Relaxed point defects in CoAl4 (Cmmm)

Each is one defect in a periodic cell, named by the atoms that it adds and removes. Nearby atoms may have rearranged, and its site needn't be the most stable one. Unless it was free, the lattice is the bulk crystal's, which may come from another functional.

One Co vacancy (Al44Co10), relaxed in r2SCAN:
54
Lattice="-4.0117 0 8.3553 0 8.9086 -4.1776 -10.0292 -4.4543 0" pbc="T T T"
Al -8.011 1.272 -2.113
Al -10.032 3.169 -2.124
Al -6.023 3.185 -2.093
Al -6.022 5.73 -2.093
Al -2.021 5.725 -2.105
Al -8.054 -3.091 -0.003
Al -6.004 -1.297 0
Al -10.034 -1.245 0.006
Co -8.006 0.047 -0.009
Co -3.954 -0.007 0.007
Al -5.98 1.323 0.006
Al -1.955 1.322 0.001
Al -10.019 1.358 -0.011
Al -8.008 3.124 0.021
Al -3.99 3.156 -0.012
Co -10.031 4.448 -0.034
Co -6.016 4.457 0.001
Co -2.005 4.525 0.003
Al -8.017 5.764 0.014
Al -4.024 5.786 -0.003
Al -2.012 7.577 0.001
Al -10.016 -3.162 2.065
Al -8.004 -1.262 2.074
Al -4.008 -1.271 2.091
Al -12.021 1.272 2.117
Al -8.026 1.276 2.094
Al -4.009 1.266 2.087
Al -10.031 3.188 2.09
Al -6.015 3.179 2.084
Al -2.02 3.183 2.061
Al -10.033 5.725 2.087
Al -6.037 5.716 2.103
Al -4.025 7.617 2.112
Al -12.028 -3.123 4.176
Al -10.017 -1.332 4.18
Al -6.024 -1.309 4.164
Co -12.035 -0.07 4.175
Co -8.025 -0.003 4.177
Co -4.01 0.006 4.211
Al -10.051 1.298 4.189
Al -6.033 1.331 4.156
Al -12.086 3.133 4.177
Al -8.061 3.131 4.172
Al -4.022 3.096 4.188
Co -6.035 4.407 4.187
Co -10.087 4.462 4.171
Al -4.007 5.7 4.172
Al -8.037 5.751 4.178
Al -5.987 7.545 4.18
Al -12.02 -1.271 6.283
Al -8.018 -1.275 6.271
Al -8.018 1.269 6.27
Al -4.009 1.286 6.302
Al -6.03 3.183 6.291
